Relaxed structures from a DFT study of interstitial H near the interface of SiO2 on Si0.75Ge0.25(110) strained to Si

They can include metastable forms and reference structures, such as a clean host or a free molecule. Learned potentials proposed many of the starting structures, and made any amorphous part.

A periodic cell (Ge24H7O73Si128, charge +1), relaxed in r2SCAN:
232
Lattice="10.8886 0 0 0 11.5491 0 -0.1192 0.8476 31.2664" pbc="T T T"
Si 1.506 4.106 0.527
Si 1.473 0.319 0.616
Si 7.938 2.183 0.623
Si 2.872 6.037 0.668
Si 7.963 6.088 0.654
Si 1.464 7.895 0.676
Si 2.72 9.885 0.703
Si 6.653 0.224 0.817
Si 2.884 2.201 0.753
Si 6.676 4.145 0.832
Si 8.08 9.922 0.82
Si 6.7 8.04 0.853
Si 9.496 2.213 2.447
Si 0.025 4.126 2.446
Si 0.002 0.313 2.507
Si 9.496 6.025 2.473
Ge 0.011 7.952 2.582
Si 9.546 9.931 2.626
Si 4.022 6.051 2.708
Si 3.987 9.912 2.689
Si 5.358 0.249 2.751
Si 4.036 2.176 2.769
Ge 5.39 4.122 2.802
Ge 5.383 7.998 2.797
Si 1.238 0.277 4.544
Si 8.159 2.198 4.458
Si 1.286 4.159 4.484
Si 8.194 6.044 4.497
Si 6.781 0.295 4.602
Ge 2.619 2.2 4.641
Si 2.665 6.048 4.602
Si 1.303 7.948 4.615
Ge 2.644 9.91 4.634
Ge 8.179 9.908 4.601
Si 6.849 4.129 4.65
Si 6.821 7.949 4.669
Si 10.848 0.249 6.509
Ge 9.462 2.173 6.477
Ge -0.021 4.151 6.49
Si 4.079 6.045 6.504
Si 9.495 6.088 6.466
Si 5.457 0.261 6.552
Ge 4.075 2.21 6.59
Si 5.468 4.146 6.553
Si 5.431 7.974 6.57
Si 10.859 7.982 6.55
Si 4.081 9.903 6.561
Si 9.51 9.893 6.579
Ge 8.123 6.063 8.426
Ge 1.342 0.27 8.472
Si 6.789 0.268 8.486
Si 2.7 2.222 8.531
Si 8.123 2.192 8.468
Si 1.333 4.109 8.478
Si 6.773 4.105 8.492
Ge 2.715 6.052 8.473
Si 1.336 7.998 8.477
Si 6.748 8.007 8.524
Si 2.736 9.878 8.5
Si 8.143 9.9 8.497
Si 9.488 2.189 10.395
Si -0.013 4.088 10.409
Si 4.075 6.086 10.431
Ge 9.543 6.064 10.402
Si 0.016 8.021 10.433
Si 9.512 9.902 10.414
Si -0.036 11.822 10.44
Ge 5.405 11.818 10.445
Si 4.011 2.204 10.466
Ge 5.416 4.126 10.459
Si 5.428 7.989 10.478
Si 4.035 9.866 10.47
Si 8.134 2.194 12.328
Si 2.679 2.189 12.397
Si 1.318 4.103 12.354
Si 6.783 4.096 12.414
Ge 2.675 6.066 12.356
Ge 8.135 6.055 12.389
Si 1.308 8.022 12.41
Si 6.744 7.995 12.435
Si 2.707 9.903 12.421
Ge 8.162 9.901 12.388
Si 1.343 11.808 12.362
Si 6.776 11.837 12.404
Si 4.058 2.174 14.308
Ge 9.519 2.218 14.265
Si 5.426 4.075 14.333
Si 0.008 4.153 14.302
Ge 4.101 6.068 14.334
Si 9.531 6.065 14.313
Si 5.42 11.828 14.329
Si -0.028 7.983 14.358
Si 5.426 8.035 14.396
Si 4.033 9.923 14.394
Si 9.486 9.868 14.377
Ge 0.017 11.784 14.354
Si 1.459 4.101 16.16
Ge 8.081 6.057 16.205
Si 2.779 2.169 16.268
Ge 8.198 2.195 16.287
Si 6.741 4.094 16.271
Si 2.732 6.037 16.271
Si 8.08 9.911 16.264
Si 6.752 11.828 16.268
Si 1.354 11.851 16.345
Ge 1.312 7.975 16.366
Si 6.694 8.021 16.39
Si 2.714 9.925 16.386
Si 0.19 4.199 18.077
Si 9.522 5.947 18.062
Si 4.112 2.182 18.224
Si 9.665 2.333 18.198
Si 5.442 4.11 18.239
Si 4.038 5.993 18.211
Si 9.415 9.971 18.172
Si 5.449 11.796 18.231
Si 10.675 7.98 18.256
Si -0.036 11.817 18.271
Si 5.298 7.946 18.371
Si 4 9.97 18.398
H 3.186 2.176 19.397
O 8.644 2.764 19.426
O 8.606 5.517 19.373
O 1.045 4.345 19.5
O 6.388 4.112 19.601
O 3.108 5.995 19.573
O 8.53 10.099 19.566
O 0.848 11.584 19.646
O 6.437 11.736 19.556
O 6.128 7.678 19.799
O 3.112 10.252 19.779
Si 7.964 4.144 19.948
Si 1.916 5.343 20.436
Si 0.278 7.922 20.539
Si 7.437 10.861 20.469
Si 1.762 10.645 20.596
O 1.021 6.553 21.03
O 1.049 9.263 21.052
H 9.839 7.938 21.188
Si 6.13 8.194 21.322
O 6.671 9.719 21.331
O 8.241 4.172 21.518
O 8.112 11.886 21.525
O 2.516 4.508 21.675
O 4.643 8.224 21.987
O 1.954 11.463 21.976
O 6.993 7.223 22.322
O 3.135 2.103 22.616
O 4.977 3.998 22.589
Si 3.381 3.7 22.74
Si 7.73 0.848 23.006
O 6.646 2.034 23.002
Si 8.729 4.617 22.965
O 9.193 6.175 23.079
Si 2.109 0.988 23.17
O 9.984 3.733 23.442
Si 8.101 7.291 23.515
Si 6.106 3.422 23.612
Si 4.465 8.342 23.588
O 0.739 1.706 23.663
O 8.433 8.884 23.68
O 9.069 1.276 23.782
O 7.04 11.197 23.814
O 7.39 4.382 23.873
O 3.213 9.271 23.968
H 0.37 9.648 24.119
Si 10.233 2.312 24.174
O 4.177 6.863 24.207
O 5.825 8.951 24.245
O 2.956 4.077 24.271
Si 7.234 9.732 24.407
O 2.679 11.754 24.477
O 0.797 9.885 24.945
O 5.352 3.244 25.049
Si 2.379 10.235 24.965
O 7.811 6.894 25.098
Si 3.913 3.797 25.556
Si 3.659 6.687 25.732
O 10.129 2.577 25.783
O 2.052 6.933 25.811
O 7.588 9.925 25.984
O 10.31 7.163 26.1
O 4.053 5.23 26.314
Si 8.832 6.512 26.292
O 9.046 4.922 26.395
H 6.713 0.737 26.548
O 3.245 2.691 26.512
O 2.83 10.003 26.511
O 4.388 7.849 26.581
Si 0.842 6.998 26.858
Si 9.457 3.456 26.958
Si 6.743 10.894 26.983
O 5.271 10.31 27.156
Si 4.057 9.275 27.268
O 8.119 2.803 27.612
O 8.276 7.178 27.708
O 1.369 1.296 27.79
O 0.887 5.718 27.818
Si 2.65 2.277 27.939
O 1.023 8.246 27.879
O 10.466 3.574 28.224
H 9.142 8.603 28.245
O 7.448 10.779 28.454
O 9.846 11.973 28.509
O 9.671 9.361 28.637
O 2.166 3.609 28.727
O 3.75 1.484 28.827
Si 0.793 4.46 28.809
O 7.403 5.003 28.827
O 3.848 8.902 28.835
Si 0.522 12.127 28.948
Si 7.438 3.397 28.961
Si 7.437 6.587 29.003
O 5.939 7.194 29.042
O 5.909 2.907 29.051
Si 0.455 9.122 29.06
O 1.056 10.596 29.082
Si 8.881 10.841 29.107
Si 4.771 8.012 29.839
Si 4.808 2.083 29.896
O 8.293 2.965 30.279
O 0.555 4.91 30.342
O 8.32 7.016 30.299
O 0.607 1.293 30.388
O 0.453 8.51 30.528
O 3.796 6.995 30.636
O 5.566 0.923 30.728
O 8.901 10.8 30.691
O 5.529 9.02 30.844
H 3.532 10.75 30.816
O 3.998 3.045 30.907
H 5.611 5.043 30.954

A periodic cell (Ge24H7O73Si128, charge +1), relaxed in r2SCAN:
232
Lattice="10.8886 0 0 0 11.5491 0 -0.1192 0.8476 31.2664" pbc="T T T"
Si 1.509 4.11 0.529
Si 1.471 0.318 0.601
Si 7.939 2.195 0.621
Si 2.881 2.2 0.749
Si 2.865 6.047 0.666
Si 7.963 6.086 0.698
Si 1.452 7.9 0.657
Si 2.717 9.885 0.693
Si 6.664 0.226 0.805
Si 8.096 9.927 0.796
Si 6.673 4.147 0.858
Si 6.711 8.05 0.862
Si 9.5 2.215 2.444
Si 0.03 4.127 2.449
Si 0.006 0.314 2.501
Si 9.511 6.032 2.492
Ge 0.021 7.963 2.581
Si 9.546 9.935 2.619
Si 5.365 0.251 2.741
Si 4.015 6.059 2.706
Si 3.987 9.916 2.68
Si 4.031 2.17 2.766
Ge 5.37 4.124 2.812
Ge 5.383 8.002 2.799
Si 1.237 0.278 4.541
Si 8.159 2.2 4.454
Si 1.29 4.161 4.487
Si 8.194 6.047 4.503
Si 6.781 0.296 4.598
Ge 2.618 2.199 4.642
Si 6.848 4.131 4.649
Si 2.664 6.053 4.604
Si 1.305 7.955 4.616
Ge 2.65 9.914 4.63
Ge 8.182 9.912 4.597
Si 6.822 7.954 4.67
Si 10.848 0.251 6.507
Ge 9.463 2.175 6.474
Ge -0.02 4.152 6.49
Si 4.081 6.047 6.503
Si 9.497 6.09 6.47
Si 5.46 0.263 6.55
Ge 4.077 2.211 6.59
Si 5.468 4.148 6.553
Si 5.432 7.977 6.57
Si 10.86 7.986 6.551
Si 4.083 9.906 6.56
Si 9.509 9.896 6.577
Ge 8.124 6.065 8.428
Ge 1.342 0.272 8.47
Si 6.79 0.27 8.485
Si 2.7 2.223 8.53
Si 8.124 2.194 8.466
Si 1.334 4.11 8.478
Si 6.774 4.106 8.491
Ge 2.715 6.054 8.472
Si 1.337 8 8.477
Si 6.749 8.009 8.524
Si 2.736 9.88 8.498
Si 8.144 9.902 8.496
Si 9.489 2.19 10.395
Si -0.012 4.089 10.41
Si 4.075 6.087 10.43
Ge 9.544 6.065 10.403
Si 0.017 8.023 10.434
Si 9.513 9.903 10.414
Si -0.035 11.823 10.439
Ge 5.406 11.819 10.444
Si 4.012 2.205 10.465
Ge 5.416 4.127 10.458
Si 5.428 7.99 10.478
Si 4.035 9.867 10.468
Si 8.135 2.194 12.327
Si 2.68 2.189 12.397
Si 1.319 4.103 12.354
Si 6.783 4.096 12.412
Ge 2.676 6.066 12.355
Ge 8.135 6.056 12.39
Si 1.309 8.023 12.41
Si 6.745 7.995 12.434
Si 2.708 9.904 12.42
Ge 8.162 9.902 12.387
Si 1.344 11.809 12.361
Si 6.777 11.837 12.403
Si 4.058 2.173 14.308
Ge 9.519 2.218 14.266
Si 5.427 4.075 14.332
Si 0.009 4.153 14.303
Ge 4.101 6.068 14.334
Si 9.531 6.065 14.314
Si 5.422 11.828 14.33
Si -0.028 7.983 14.359
Si 5.426 8.035 14.394
Si 4.034 9.923 14.393
Si 9.487 9.869 14.377
Ge 0.017 11.784 14.353
Si 1.459 4.1 16.162
Ge 8.083 6.056 16.207
Si 2.779 2.168 16.268
Ge 8.2 2.195 16.29
Si 6.742 4.094 16.269
Si 2.731 6.037 16.27
Si 8.081 9.911 16.266
Si 1.354 11.85 16.344
Si 6.753 11.827 16.27
Ge 1.312 7.975 16.366
Si 6.696 8.02 16.387
Si 2.714 9.925 16.385
Si 0.193 4.198 18.081
Si 9.523 5.945 18.065
Si 4.112 2.18 18.223
Si 9.667 2.333 18.201
Si 5.441 4.108 18.236
Si 4.038 5.991 18.208
Si 9.415 9.971 18.175
Si 5.449 11.795 18.231
Si 10.674 7.979 18.259
Si -0.035 11.816 18.271
Si 5.299 7.944 18.364
Si 4.001 9.967 18.394
H 3.186 2.177 19.398
O 8.648 2.764 19.433
O 8.609 5.516 19.379
O 1.047 4.344 19.504
O 6.388 4.11 19.597
O 3.111 5.996 19.572
O 8.53 10.1 19.571
O 0.851 11.582 19.645
O 6.433 11.732 19.56
O 6.131 7.675 19.793
O 3.113 10.244 19.777
Si 7.962 4.142 19.948
Si 1.921 5.344 20.437
Si 0.281 7.921 20.54
Si 7.433 10.858 20.472
Si 1.765 10.642 20.594
O 1.026 6.554 21.033
O 1.049 9.264 21.055
H 9.844 7.935 21.195
Si 6.129 8.188 21.316
O 6.669 9.713 21.333
O 8.226 4.173 21.522
O 8.104 11.881 21.533
O 2.524 4.513 21.678
O 4.646 8.205 21.986
O 1.964 11.463 21.971
O 7.001 7.212 22.31
O 3.139 2.106 22.615
O 4.983 3.996 22.6
Si 3.385 3.702 22.745
Si 7.728 0.839 23.017
O 6.646 2.026 23.021
Si 8.725 4.605 22.967
O 9.194 6.163 23.096
Si 2.117 0.986 23.166
O 9.981 3.722 23.439
Si 8.101 7.288 23.502
Si 6.105 3.416 23.627
Si 4.466 8.332 23.587
O 0.743 1.701 23.655
O 8.436 8.874 23.683
O 9.072 1.264 23.787
O 7.043 11.186 23.828
O 7.392 4.375 23.887
O 3.225 9.274 23.96
H 0.386 9.657 24.085
Si 10.238 2.3 24.17
O 4.174 6.858 24.215
O 5.836 8.927 24.239
O 2.956 4.077 24.276
Si 7.235 9.72 24.417
O 2.687 11.754 24.472
O 0.804 9.881 24.92
Si 2.385 10.234 24.957
O 5.349 3.244 25.063
O 7.821 6.887 25.104
Si 3.907 3.795 25.566
Si 3.664 6.689 25.744
O 10.14 2.572 25.779
O 2.058 6.939 25.831
O 7.587 9.889 25.993
O 10.327 7.176 26.118
Si 8.886 6.477 26.229
O 4.055 5.229 26.323
O 9.058 4.909 26.408
O 3.231 2.69 26.515
O 2.829 9.998 26.502
H 6.759 12.265 26.542
O 4.399 7.852 26.588
Si 0.866 7.013 26.897
Si 9.469 3.427 26.967
Si 6.764 10.879 27
O 5.273 10.324 27.134
Si 4.063 9.287 27.264
O 8.116 2.793 27.601
O 8.306 7.188 27.73
O 1.36 1.283 27.793
O 0.871 5.7 27.811
Si 2.638 2.263 27.942
O 1.043 8.238 27.921
H 8.794 8.047 27.976
O 10.462 3.562 28.235
O 7.451 10.755 28.466
O 9.836 11.95 28.51
O 9.655 9.315 28.641
O 2.162 3.601 28.73
O 7.387 5.01 28.727
O 3.749 1.483 28.826
Si 0.792 4.45 28.816
O 3.865 8.924 28.834
Si 7.428 3.397 28.941
Si 0.508 12.097 28.948
O 5.899 2.921 29.044
O 5.934 7.205 29.04
Si 7.394 6.552 29.072
Si 0.366 9.129 29.059
O 1.065 10.579 29.1
Si 8.919 10.74 29.081
Si 4.761 8.033 29.848
Si 4.804 2.087 29.893
O 8.285 3.032 30.271
O 0.553 4.91 30.345
O 8.315 6.956 30.324
O 0.605 1.294 30.378
O 0.432 8.506 30.537
O 3.796 7.003 30.635
O 5.57 0.932 30.72
O 8.903 10.792 30.681
H 3.54 10.753 30.814
O 4 3.053 30.906
H 5.644 5.066 30.946
O 5.54 9.02 30.851

A periodic cell (Ge24H7O73Si128, charge +1), relaxed in r2SCAN:
232
Lattice="10.8886 0 0 0 11.5491 0 -0.1192 0.8476 31.2664" pbc="T T T"
Si 1.438 4.092 0.513
Si 1.492 0.331 0.561
Si 8.028 6.105 0.643
Si 1.442 7.902 0.593
Si 2.864 2.238 0.735
Si 2.824 6.009 0.678
Si 2.72 9.88 0.655
Si 8.056 10.027 0.736
Si 6.716 4.176 0.84
Si 6.751 8.059 0.757
Si 6.558 0.256 0.89
Si 7.839 2.181 1.097
Si 0.038 0.282 2.497
Si 0.031 4.153 2.477
Si 9.509 6.044 2.493
Si 9.574 2.209 2.622
Ge 0.037 7.966 2.552
Si 9.531 9.935 2.567
Si 4.015 6.072 2.699
Ge 5.418 8.012 2.727
Si 3.964 9.895 2.664
Si 5.277 0.268 2.815
Si 3.995 2.205 2.765
Ge 5.387 4.12 2.822
Si 1.251 0.267 4.545
Si 1.297 4.184 4.506
Si 8.196 6.065 4.502
Si 6.768 0.289 4.619
Si 8.136 2.199 4.558
Si 2.688 6.063 4.618
Si 1.298 7.956 4.607
Si 6.811 7.962 4.643
Ge 2.656 9.9 4.638
Ge 8.186 9.911 4.569
Ge 2.603 2.213 4.655
Si 6.85 4.151 4.669
Si 10.859 0.247 6.514
Ge 9.483 2.178 6.537
Ge -0.02 4.171 6.505
Si 4.085 6.062 6.524
Si 9.49 6.102 6.475
Si -0.025 7.989 6.55
Si 5.456 0.262 6.572
Ge 4.078 2.216 6.593
Si 5.465 4.158 6.57
Si 5.442 7.985 6.565
Si 4.084 9.904 6.57
Si 9.508 9.899 6.562
Ge 8.126 6.074 8.436
Ge 1.349 0.275 8.481
Si 6.795 0.273 8.499
Si 2.703 2.23 8.535
Si 8.124 2.199 8.506
Si 1.339 4.121 8.489
Si 6.778 4.114 8.504
Ge 2.719 6.066 8.489
Si 1.335 8.008 8.483
Si 6.753 8.018 8.525
Si 2.74 9.882 8.509
Si 8.153 9.907 8.494
Si 9.498 2.198 10.423
Si -0.005 4.099 10.421
Si 4.082 6.098 10.444
Ge 9.548 6.073 10.409
Si 0.021 8.03 10.441
Si 9.518 9.911 10.416
Si 4.016 2.212 10.47
Ge 5.419 4.135 10.469
Si 5.435 7.999 10.484
Si 4.04 9.873 10.477
Si -0.028 11.829 10.451
Ge 5.41 11.825 10.455
Si 8.141 2.204 12.35
Si 2.686 2.198 12.403
Si 1.328 4.113 12.362
Si 6.789 4.106 12.423
Ge 2.686 6.077 12.369
Ge 8.14 6.065 12.394
Si 1.316 8.031 12.416
Si 6.751 8.005 12.444
Si 2.715 9.912 12.429
Ge 8.169 9.911 12.391
Si 1.351 11.816 12.375
Si 6.784 11.846 12.41
Si 4.065 2.183 14.312
Ge 9.527 2.229 14.286
Si 5.434 4.084 14.342
Si 0.017 4.165 14.308
Ge 4.112 6.08 14.347
Si 9.54 6.077 14.313
Si 5.428 11.837 14.331
Si -0.018 7.994 14.365
Si 5.438 8.047 14.41
Si 4.042 9.933 14.4
Si 9.495 9.878 14.381
Ge 0.024 11.794 14.369
Si 1.468 4.115 16.164
Ge 8.091 6.068 16.202
Si 2.784 2.181 16.27
Ge 8.208 2.204 16.309
Si 6.751 4.105 16.278
Si 2.74 6.05 16.281
Si 8.095 9.922 16.271
Si 6.764 11.837 16.264
Ge 1.321 7.988 16.373
Si 6.708 8.032 16.408
Si 2.723 9.938 16.39
Si 1.361 11.863 16.361
Si 0.199 4.208 18.081
Si 9.534 5.96 18.055
Si 4.119 2.195 18.222
Si 9.675 2.345 18.224
Si 5.449 4.123 18.244
Si 4.046 6.006 18.223
Si 9.43 9.983 18.182
Si 5.459 11.813 18.221
Si 10.687 7.989 18.264
Si -0.019 11.828 18.302
Si 5.306 7.958 18.393
Si 4.017 9.981 18.394
H 3.192 2.182 19.394
O 8.596 5.544 19.351
O 8.665 2.796 19.452
O 1.06 4.349 19.496
O 6.461 11.772 19.53
O 6.395 4.119 19.601
O 3.114 6.008 19.58
O 8.527 10.103 19.562
O 0.871 11.592 19.672
O 6.096 7.7 19.84
O 3.133 10.257 19.772
Si 7.969 4.176 19.956
Si 1.927 5.343 20.443
Si 0.291 7.922 20.55
Si 7.444 10.891 20.459
Si 1.793 10.641 20.61
O 1.023 6.546 21.035
O 1.078 9.257 21.045
H 9.851 7.951 21.193
O 6.654 9.771 21.317
Si 6.118 8.248 21.357
O 8.241 4.249 21.52
O 8.13 11.919 21.499
O 2.53 4.496 21.67
O 2.02 11.436 21.993
O 4.649 8.291 22.052
O 7.01 7.296 22.343
O 3.186 2.091 22.593
O 4.994 4.021 22.588
Si 3.404 3.691 22.734
Si 7.747 0.87 22.987
O 6.673 2.067 22.98
Si 8.744 4.663 22.975
O 9.196 6.224 23.105
Si 2.16 0.984 23.17
O 10.002 3.749 23.397
Si 8.105 7.349 23.547
O 0.771 1.711 23.588
Si 6.127 3.444 23.609
O 9.098 1.288 23.746
Si 4.471 8.383 23.66
O 8.434 8.938 23.764
O 7.043 11.222 23.78
O 7.407 4.404 23.878
Si 10.273 2.321 24.114
O 3.224 9.313 24.053
O 4.138 6.888 24.22
O 2.958 4.045 24.263
O 5.831 8.995 24.327
H 0.388 9.733 24.487
Si 7.234 9.804 24.484
O 2.714 11.8 24.511
O 5.367 3.257 25.041
O 7.784 6.917 25.104
Si 2.489 10.302 25.104
O 0.918 9.941 25.259
Si 3.919 3.786 25.551
O 10.213 2.567 25.725
Si 3.623 6.683 25.747
O 2.023 6.945 25.88
O 7.567 10.107 26.046
O 9.149 4.919 26.2
O 10.264 7.244 26.152
O 4.025 5.218 26.306
Si 8.827 6.491 26.264
H 6 12.103 26.302
O 3.288 2.671 26.52
O 4.417 7.807 26.579
O 3.118 10.12 26.598
Si 9.454 3.466 26.826
Si 0.799 7.071 26.923
Si 6.617 10.997 27.041
O 7.997 2.876 27.287
Si 4.158 9.17 27.398
O 5.516 9.982 27.625
O 1.389 1.252 27.734
O 8.164 6.919 27.692
Si 2.613 2.275 27.915
O 0.78 5.76 27.858
O 1.018 8.299 27.936
H 9.097 8.651 28.134
O 10.341 3.593 28.186
O 7.358 11.589 28.344
O 9.855 12.267 28.431
Si 7.359 3.215 28.74
O 2.067 3.614 28.656
O 9.546 9.328 28.65
Si 0.692 4.457 28.78
O 3.67 1.507 28.884
O 5.773 2.98 28.891
O 3.791 8.62 28.887
Si 0.496 12.142 28.903
Si 0.215 9.163 29.033
O 7.622 4.763 29.093
Si 7.485 6.378 29.056
O 5.944 6.886 29.144
O 0.924 10.611 29.102
Si 8.506 12.171 29.287
O 8.093 2.161 29.772
Si 4.749 2.186 29.866
Si 4.795 7.802 29.863
O 0.637 1.344 30.348
O 0.475 4.843 30.346
O 8.376 6.92 30.308
O 0.366 8.549 30.533
O 8.747 11.278 30.615
O 5.542 1.096 30.765
O 3.86 6.829 30.756
O 5.566 8.903 30.768
H 3.577 10.748 30.803
O 3.96 3.176 30.873
H 5.661 4.905 30.973

A periodic cell (Ge24H7O73Si128, net moment 1 μB), relaxed in r2SCAN:
232
Lattice="10.8886 0 0 0 11.5491 0 -0.1192 0.8476 31.2664" pbc="T T T"
Si 1.508 4.102 0.546
Si 1.496 0.329 0.625
Si 7.932 2.163 0.631
Si 7.965 6.082 0.63
Si 2.861 6.043 0.677
Si 1.461 7.906 0.652
Si 2.726 9.886 0.705
Si 2.902 2.209 0.774
Si 6.682 4.137 0.834
Si 6.706 8.037 0.842
Si 8.068 9.935 0.81
Si 6.63 0.218 0.851
Si 0.003 0.306 2.507
Si 9.494 2.205 2.454
Si 0.018 4.123 2.455
Si 9.494 6.027 2.463
Ge 0.014 7.954 2.571
Si 9.538 9.927 2.621
Si 4.026 6.05 2.711
Si 3.988 9.908 2.694
Si 5.347 0.251 2.781
Si 4.046 2.186 2.789
Ge 5.403 4.127 2.809
Ge 5.392 7.996 2.794
Si 1.237 0.272 4.543
Si 8.159 2.196 4.464
Si 1.282 4.161 4.49
Si 8.2 6.045 4.493
Si 6.783 0.291 4.616
Ge 2.612 2.201 4.646
Si 2.665 6.048 4.603
Si 1.297 7.945 4.61
Ge 2.643 9.903 4.635
Ge 8.183 9.905 4.602
Si 6.855 4.131 4.658
Si 6.823 7.947 4.67
Si 10.849 0.246 6.51
Ge 9.464 2.17 6.479
Ge -0.023 4.151 6.494
Si 4.078 6.043 6.504
Si 9.495 6.088 6.466
Si 5.455 0.258 6.559
Ge 4.073 2.208 6.591
Si 5.468 4.145 6.555
Si 5.432 7.972 6.569
Si 10.861 7.98 6.551
Si 4.079 9.899 6.562
Si 9.509 9.89 6.58
Ge 8.121 6.062 8.424
Ge 1.342 0.267 8.472
Si 6.788 0.265 8.49
Si 2.7 2.22 8.533
Si 8.123 2.189 8.467
Si 1.332 4.106 8.48
Si 6.772 4.102 8.493
Ge 2.715 6.05 8.474
Si 1.335 7.995 8.478
Si 6.746 8.005 8.524
Si 2.736 9.874 8.501
Si 8.143 9.898 8.498
Si 9.486 2.186 10.394
Si -0.014 4.085 10.41
Si 4.074 6.084 10.431
Ge 9.54 6.061 10.401
Si 0.015 8.018 10.434
Si 9.511 9.899 10.415
Si -0.036 11.819 10.439
Ge 5.404 11.814 10.446
Si 4.01 2.201 10.468
Ge 5.415 4.123 10.46
Si 5.427 7.985 10.478
Si 4.033 9.862 10.47
Si 8.132 2.19 12.324
Si 2.678 2.186 12.398
Si 1.317 4.1 12.354
Si 6.78 4.093 12.416
Ge 2.675 6.062 12.355
Ge 8.134 6.051 12.389
Si 1.306 8.018 12.41
Si 6.743 7.99 12.435
Si 2.706 9.899 12.42
Ge 8.161 9.897 12.389
Si 1.342 11.804 12.361
Si 6.774 11.833 12.403
Si 4.055 2.17 14.309
Ge 9.519 2.215 14.257
Si 0.008 4.15 14.301
Si 5.424 4.071 14.336
Ge 4.098 6.064 14.336
Si 9.528 6.061 14.314
Si 5.418 11.824 14.326
Si -0.029 7.978 14.359
Si 5.425 8.031 14.395
Si 4.03 9.918 14.392
Si 9.485 9.864 14.379
Ge 0.015 11.779 14.351
Si 1.455 4.097 16.161
Ge 8.079 6.051 16.207
Si 2.776 2.165 16.267
Ge 8.201 2.191 16.277
Si 6.739 4.089 16.274
Si 2.727 6.032 16.271
Si 8.079 9.907 16.267
Si 1.351 11.845 16.341
Si 6.755 11.825 16.259
Ge 1.304 7.97 16.37
Si 6.692 8.016 16.388
Si 2.711 9.92 16.382
Si 0.189 4.192 18.081
Si 9.517 5.937 18.067
Si 4.11 2.177 18.221
Si 9.665 2.323 18.189
Si 5.44 4.106 18.245
Si 4.033 5.989 18.211
Si 9.409 9.967 18.179
Si 5.452 11.795 18.217
Si 10.665 7.972 18.262
Si -0.035 11.808 18.269
Si 5.293 7.942 18.366
Si 4.005 9.97 18.385
H 3.186 2.164 19.395
O 8.624 2.749 19.399
O 8.599 5.502 19.373
O 1.046 4.336 19.5
O 6.436 11.736 19.54
O 6.382 4.105 19.607
O 3.099 5.995 19.567
O 8.524 10.103 19.571
O 0.857 11.579 19.635
O 6.118 7.673 19.791
O 3.13 10.267 19.764
Si 7.961 4.125 19.95
Si 1.913 5.339 20.44
Si 0.281 7.924 20.543
Si 7.423 10.862 20.472
Si 1.779 10.647 20.59
O 1.01 6.546 21.024
O 1.083 9.253 21.018
H 9.846 7.962 21.194
Si 6.12 8.185 21.32
O 6.641 9.719 21.31
O 8.266 4.125 21.511
O 8.083 11.894 21.524
O 2.518 4.514 21.678
O 4.636 8.192 21.988
O 1.983 11.47 21.955
O 7.007 7.214 22.288
O 3.122 2.107 22.603
O 4.972 3.994 22.592
Si 3.376 3.698 22.749
Si 7.71 0.838 23.019
O 6.61 2.013 23.025
Si 8.742 4.601 22.958
O 9.202 6.162 23.021
Si 2.105 0.983 23.165
O 9.996 3.728 23.452
Si 8.116 7.278 23.486
O 0.728 1.692 23.642
Si 6.099 3.42 23.621
Si 4.459 8.324 23.594
O 8.434 8.871 23.662
O 9.048 1.293 23.771
O 7.394 4.37 23.849
O 7.041 11.168 23.809
O 3.227 9.28 23.963
Si 10.232 2.299 24.181
O 4.128 6.857 24.217
O 5.835 8.915 24.225
O 2.946 4.068 24.276
Si 7.237 9.705 24.417
O 2.694 11.772 24.472
H 0.392 9.174 24.797
O 0.803 10.04 24.779
O 7.832 6.856 25.047
Si 2.396 10.253 24.956
O 5.35 3.281 25.061
Si 3.901 3.809 25.57
O 10.143 2.551 25.787
Si 3.621 6.705 25.754
O 2.018 6.976 25.854
O 7.569 9.888 25.988
H 9.924 11.259 26.027
O 10.3 7.172 26.117
O 9.087 4.896 26.336
O 4.007 5.242 26.327
Si 8.82 6.49 26.282
O 3.258 2.692 26.525
O 2.854 10.004 26.496
H 6.7 12.253 26.475
O 4.393 7.854 26.577
Si 0.813 7.047 26.929
Si 9.472 3.45 26.954
Si 6.767 10.89 26.998
O 5.29 10.304 27.194
Si 4.071 9.278 27.28
O 8.132 2.81 27.615
O 8.148 7.05 27.637
O 1.367 1.321 27.798
O 0.881 5.766 27.884
O 1.013 8.315 27.896
Si 2.647 2.289 27.952
O 10.477 3.594 28.219
O 7.474 10.884 28.453
O 9.857 12.054 28.579
O 2.178 3.64 28.723
O 9.684 9.444 28.707
O 3.737 1.492 28.849
Si 0.795 4.473 28.826
O 3.85 8.885 28.84
O 7.382 4.961 28.92
Si 7.455 3.361 28.983
Si 7.43 6.56 28.991
Si 0.536 12.141 28.972
O 5.931 2.845 29.069
O 5.923 7.156 29.078
Si 0.358 9.197 29.061
O 1.111 10.631 29.132
Si 8.93 10.823 29.101
Si 4.764 7.995 29.846
Si 4.804 2.071 29.916
O 8.307 2.917 30.303
O 8.32 6.989 30.291
O 0.668 1.349 30.4
O 0.55 4.88 30.373
O 0.475 8.526 30.526
O 3.783 6.985 30.651
O 8.86 10.9 30.708
O 5.521 0.911 30.782
H 3.553 10.752 30.834
O 4.004 3.059 30.918
O 5.509 9.009 30.86
H 5.588 5.033 30.985
